Relaxed surfaces of Hf2SnN (P63/mmc)

Miller indices refer to the conventional cell with roughly a = 3.2 Å, c = 14.4 Å. A slab's termination, or an adsorbate's site, needn't be the most stable one. Unless it was free, the lattice is the bulk crystal's, which may come from another functional.

A (10-10) slab (16 Hf, 8 N and 8 Sn atoms), relaxed in PBEsol:
32
Lattice="3.2314 0 0 0 14.4161 0 0 0 27.1267" pbc="T T F"
Sn 1.616 3.604 7.504
Hf 0 1.303 8.646
Hf 0 5.905 8.646
N 1.616 0.002 9.342
N 1.616 7.206 9.342
Hf 0 8.345 10.317
Hf 0 13.279 10.317
Sn 0 3.604 10.391
Sn 1.616 10.812 10.793
Hf 1.616 1.26 11.309
Hf 1.616 5.948 11.309
N 0 7.212 12.195
N 0 14.412 12.195
Hf 1.616 8.466 13.091
Hf 1.616 13.158 13.091
Sn 1.616 3.604 13.269
Sn 0 10.812 13.858
Hf 0 1.258 14.035
Hf 0 5.95 14.035
N 1.616 0.004 14.932
N 1.616 7.204 14.932
Hf 0 8.469 15.818
Hf 0 13.156 15.818
Sn 0 3.604 16.334
Sn 1.616 10.812 16.736
Hf 1.616 1.137 16.81
Hf 1.616 6.071 16.81
N 0 7.21 17.785
N 0 14.414 17.785
Hf 1.616 8.511 18.481
Hf 1.616 13.113 18.481
Sn 0 10.812 19.622

A (0001) slab (4 Hf, 2 N and 2 Sn atoms), relaxed in PBEsol with the first 3 atoms held:
8
Lattice="3.2314 0 0 -1.6157 2.7985 0 0 0 27.0505" pbc="T T F"
Sn 0 1.866 12.342
Hf 1.616 0.933 14.708
N 0 0 15.946
Hf 0 1.866 7.538
N 0 0 8.749
Hf 1.616 0.933 9.98
Hf 0 1.866 17.164
Sn 1.616 0.933 19.702

A (10-11) slab (32 Hf, 16 N and 16 Sn atoms), relaxed in PBEsol:
64
Lattice="3.2314 0 0 0 29.3704 0 0 0 25.9888" pbc="T T F"
Sn 1.616 3.301 7.651
Sn 0 17.991 7.654
N 0 7.136 7.776
Hf 0 0.879 8.432
Hf 1.616 15.548 8.418
Hf 1.616 8.036 8.612
Hf 0 22.663 8.776
N 0 14.147 8.863
N 1.616 28.847 8.871
Hf 0 5.503 9.001
Hf 1.616 20.169 9.041
Hf 1.616 12.852 9.605
Sn 1.616 25.029 9.599
Hf 0 27.542 9.612
Sn 0 10.348 9.695
N 1.616 6.526 10.183
N 0 21.147 10.297
Sn 0 2.871 10.52
Sn 1.616 17.567 10.49
Hf 1.616 0.359 11.034
Hf 0 15.045 11.02
Hf 0 7.584 11.369
Hf 1.616 22.262 11.372
N 1.616 13.61 11.643
N 0 28.295 11.652
Hf 1.616 5.006 11.846
Hf 0 19.667 11.868
Hf 0 12.204 12.301
Hf 1.616 26.882 12.299
Sn 1.616 9.724 12.645
Sn 0 24.407 12.617
N 0 6.003 12.979
N 1.616 20.701 13.01
Sn 0 16.98 13.343
Sn 1.616 2.297 13.372
Hf 1.616 14.5 13.687
Hf 0 29.192 13.69
Hf 1.616 7.037 14.121
Hf 0 21.698 14.142
N 0 13.094 14.346
N 1.616 27.78 14.337
Hf 0 4.441 14.617
Hf 1.616 19.12 14.619
Hf 1.616 11.659 14.969
Hf 0 26.345 14.955
Sn 0 9.137 15.499
Sn 1.616 23.833 15.469
N 1.616 5.557 15.691
N 0 20.178 15.806
Sn 1.616 16.356 16.293
Sn 0 1.675 16.39
Hf 0 13.852 16.384
Hf 1.616 28.532 16.377
Hf 0 6.535 16.948
Hf 1.616 21.201 16.987
N 1.616 12.557 17.126
N 0 27.227 17.118
Hf 1.616 4.041 17.213
Hf 0 18.668 17.377
Hf 0 11.156 17.571
Hf 1.616 25.824 17.556
N 1.616 19.568 18.212
Sn 1.616 8.713 18.335
Sn 0 23.403 18.338

A (10-12) slab (16 Hf, 8 N and 8 Sn atoms), relaxed in PBEsol:
32
Lattice="3.2314 0 0 0 15.4644 0 0 0 25.4619" pbc="T T F"
Hf 0 4.752 7.685
Sn 0 1.944 7.925
Hf 1.616 14.878 8.647
N 1.616 5.692 8.774
N 0 13.419 8.816
Sn 0 9.424 8.999
Hf 1.616 11.996 9.32
Hf 0 6.478 10.035
Hf 1.616 3.801 10.107
Sn 1.616 1.045 11.001
Hf 0 13.946 11.098
N 0 4.686 11.412
N 1.616 12.419 11.458
Sn 1.616 8.403 11.725
Hf 0 10.919 11.849
Hf 0 2.886 12.744
Hf 1.616 5.489 12.718
Hf 1.616 12.92 13.613
Sn 0 15.436 13.737
N 1.616 3.688 14.05
N 0 11.42 14.004
Hf 1.616 9.893 14.364
Sn 0 7.33 14.461
Hf 1.616 1.897 15.427
Hf 0 4.573 15.355
Hf 0 11.843 16.142
Sn 1.616 14.415 16.463
N 1.616 10.42 16.645
N 0 2.682 16.688
Hf 0 8.961 16.815
Sn 1.616 6.43 17.537
Hf 1.616 3.623 17.776

A (10-13) slab (40 Hf, 20 N and 20 Sn atoms), relaxed in PBEsol:
80
Lattice="3.2314 0 0 0 33.365 0 0 0 27.0914" pbc="T T F"
N 0 6.058 7.727
Sn 1.616 9.877 8.267
Sn 0 26.529 8.285
Sn 0 1.3 8.473
Sn 1.616 17.988 8.54
Hf 1.616 20.926 8.514
Hf 0 4.21 8.595
Hf 1.616 6.825 8.69
N 1.616 13.828 8.69
Hf 0 15.302 8.733
N 0 30.526 8.695
Hf 1.616 31.999 8.744
Hf 0 23.435 8.927
Hf 0 12.348 8.972
Hf 1.616 29.042 8.972
N 1.616 4.823 9.903
N 0 21.427 9.912
Sn 0 8.438 10.808
Sn 1.616 25.136 10.809
Hf 1.616 2.77 10.93
Hf 0 19.458 10.858
Hf 1.616 13.994 11.028
Hf 0 30.679 11.035
N 0 12.419 11.156
N 1.616 29.115 11.157
Hf 0 5.41 11.344
Hf 1.616 10.887 11.341
Sn 0 16.571 11.285
Hf 1.616 22.093 11.314
Hf 0 27.578 11.337
Sn 1.616 33.264 11.3
N 0 3.412 12.344
N 1.616 20.079 12.306
Sn 1.616 6.986 13.312
Hf 1.616 18.093 13.31
Sn 0 23.668 13.299
Hf 0 1.42 13.352
Hf 0 12.604 13.379
Hf 1.616 29.287 13.382
N 1.616 11.049 13.546
N 0 27.732 13.546
Hf 0 9.495 13.712
Hf 0 20.679 13.739
Hf 1.616 26.177 13.71
Hf 1.616 4.005 13.781
Sn 1.616 15.112 13.78
Sn 0 31.796 13.793
N 0 18.686 14.747
N 1.616 2.019 14.785
Hf 0 16.688 15.748
Hf 1.616 0.006 15.777
Sn 0 5.527 15.806
Hf 1.616 11.211 15.75
Sn 1.616 22.199 15.791
Hf 0 27.885 15.755
N 0 9.68 15.936
N 1.616 26.348 15.935
Hf 1.616 8.105 16.063
Hf 0 24.784 16.057
Hf 0 2.641 16.233
Hf 1.616 19.328 16.161
Sn 0 13.66 16.283
Sn 1.616 30.328 16.283
N 0 0.671 17.18
N 1.616 17.276 17.188
Hf 0 9.751 18.12
Hf 1.616 26.422 18.12
Hf 0 32.029 18.164
Hf 1.616 23.465 18.347
Hf 0 6.797 18.359
N 1.616 8.271 18.402
Hf 1.616 15.273 18.401
N 0 24.938 18.397
Hf 0 17.889 18.497
Hf 1.616 1.173 18.578
Sn 1.616 4.11 18.551
Sn 0 20.799 18.619
Sn 1.616 12.221 18.825
Sn 0 28.935 18.807
N 0 16.04 19.365

A (20-21) slab (32 Hf, 16 N and 16 Sn atoms), relaxed in PBEsol with the first 28 atoms held:
64
Lattice="3.2314 0 0 1.6157 28.9676 0 0 0 28.0021" pbc="T T F"
Hf 1.616 19.84 11.678
Sn 1.616 2.956 11.914
N 3.231 13.808 12.03
Sn 1.616 24.66 12.146
Hf 1.616 7.776 12.382
Hf 3.231 0.512 12.614
N 3.231 20.982 12.726
Hf 1.616 12.485 12.839
Hf 3.231 5.221 13.071
Sn 1.616 17.305 13.306
N 3.231 28.157 13.423
Sn 3.231 10.041 13.539
Hf 1.616 22.125 13.774
Hf 3.231 14.86 14.006
N 1.616 6.363 14.119
Hf 1.616 26.834 14.231
Hf 3.231 19.569 14.463
Sn 3.231 2.686 14.699
N 1.616 13.538 14.815
Sn 3.231 24.389 14.931
Hf 3.231 7.506 15.167
Hf 1.616 0.241 15.399
N 1.616 20.712 15.512
Hf 3.231 12.215 15.624
Hf 1.616 4.95 15.856
Sn 3.231 17.035 16.092
N 1.616 27.886 16.208
Sn 1.616 9.77 16.324
Sn 1.616 17.881 7.705
Hf 3.231 5.696 7.774
N 1.616 6.909 8.558
Hf 3.231 15.431 8.622
Sn 3.231 3.03 8.719
Hf 3.231 20.113 9.073
N 1.616 14.065 9.192
Hf 3.231 7.942 9.65
N 1.616 21.352 9.908
Hf 1.616 0.743 10.039
Hf 3.231 12.846 10.067
Hf 1.616 5.382 10.328
Sn 1.616 10.346 10.435
Sn 3.231 17.592 10.508
N 1.616 28.335 10.587
Hf 3.231 22.359 11.025
Hf 1.616 15.148 11.265
N 3.231 6.604 11.365
Hf 3.231 27.13 11.494
Hf 3.231 21.863 16.518
Hf 1.616 14.556 16.755
N 3.231 6.035 16.915
Hf 3.231 26.552 16.969
Hf 1.616 19.34 17.21
Sn 1.616 2.446 17.69
N 3.231 13.35 17.654
Sn 1.616 24.111 17.722
Hf 1.616 7.244 17.77
Hf 1.616 11.964 18.227
Hf 1.616 28.884 18.156
N 3.231 20.362 18.313
N 3.231 27.655 19.027
Sn 3.231 9.49 19.126
Hf 1.616 21.599 19.145
Hf 1.616 26.287 19.606
Sn 3.231 23.83 20.519

A (20-23) slab (32 Hf, 16 N and 16 Sn atoms), relaxed in PBEsol with the first 25 atoms held:
64
Lattice="3.2314 0 0 1.6157 30.0296 0 0 0 25.9715" pbc="T T F"
N 1.616 28.465 10.971
Hf 3.231 7.066 11.541
Sn 1.616 17.041 11.53
Hf 3.231 27.015 11.52
N 3.231 20.762 11.642
Hf 1.616 4.428 11.744
Hf 3.231 14.509 11.765
Sn 1.616 24.483 11.754
N 1.616 13.059 12.314
Sn 1.616 1.635 12.874
Hf 3.231 11.609 12.863
Hf 1.616 21.69 12.884
N 3.231 5.356 12.986
Sn 1.616 9.077 13.098
Hf 3.231 19.051 13.087
Hf 1.616 29.132 13.108
N 3.231 27.682 13.657
Hf 1.616 6.284 14.228
Sn 3.231 16.258 14.217
Hf 1.616 26.233 14.207
N 1.616 19.979 14.329
Hf 3.231 3.645 14.431
Sn 3.231 23.701 14.441
Hf 1.616 13.726 14.451
N 3.231 12.276 15.001
Sn 1.616 3.137 7.388
Hf 3.231 0.619 7.93
N 3.231 6.968 7.918
N 3.231 29.201 8.25
Hf 1.616 7.78 8.839
Sn 3.231 17.788 8.764
Sn 3.231 25.271 8.845
Hf 1.616 27.835 8.881
Hf 3.231 5.219 8.969
Hf 1.616 15.264 9.248
N 1.616 21.549 9.256
N 3.231 13.816 9.551
Hf 3.231 22.454 10.055
Sn 3.231 2.449 10.157
Sn 3.231 9.957 10.171
Hf 1.616 12.463 10.205
N 1.616 6.122 10.252
Hf 1.616 19.838 10.371
Hf 3.231 29.919 10.471
Hf 1.616 10.807 15.502
N 1.616 4.638 15.627
Hf 3.231 20.956 15.558
Sn 3.231 8.23 15.829
Hf 1.616 18.25 15.754
Hf 3.231 28.266 15.772
Sn 3.231 0.752 15.881
N 1.616 26.908 16.433
Hf 3.231 25.465 16.709
N 3.231 19.3 16.927
Hf 1.616 2.988 16.992
Hf 3.231 5.497 16.979
Hf 3.231 12.867 17.098
Sn 1.616 15.361 17.244
Sn 1.616 22.922 17.455
N 1.616 11.507 17.732
Hf 3.231 10.071 18.045
Hf 1.616 20.109 18.216
Hf 3.231 17.628 18.301
Sn 1.616 7.547 18.58

A (0001) slab (16 Hf, 8 N and 8 Sn atoms), relaxed in PBEsol:
32
Lattice="3.2314 0 0 0 11.1939 0 0 0 29.4161" pbc="T T F"
Sn 1.616 10.288 7.427
Sn 0 7.457 7.472
Hf 1.616 0.93 9.864
Hf 0 3.738 9.875
Hf 1.616 6.519 9.889
Hf 0 9.335 9.935
N 0 0.019 11.1
N 1.616 2.818 11.091
N 0 5.579 11.106
N 1.616 8.367 11.106
Hf 0 1.868 12.326
Hf 1.616 4.664 12.338
Hf 0 7.453 12.358
Hf 1.616 10.261 12.361
Sn 1.616 0.931 14.696
Sn 0 3.727 14.705
Sn 1.616 6.528 14.721
Sn 0 9.324 14.711
Hf 0 1.856 17.058
Hf 1.616 4.664 17.055
Hf 0 7.465 17.09
Hf 1.616 10.261 17.078
N 1.616 2.77 18.31
N 0 5.616 18.316
N 1.616 8.415 18.325
N 0 11.176 18.31
Hf 1.616 0.922 19.527
Hf 0 3.738 19.481
Hf 0 9.335 19.541
Hf 1.616 6.527 19.552
Sn 0 1.86 21.944
Sn 1.616 4.691 21.989
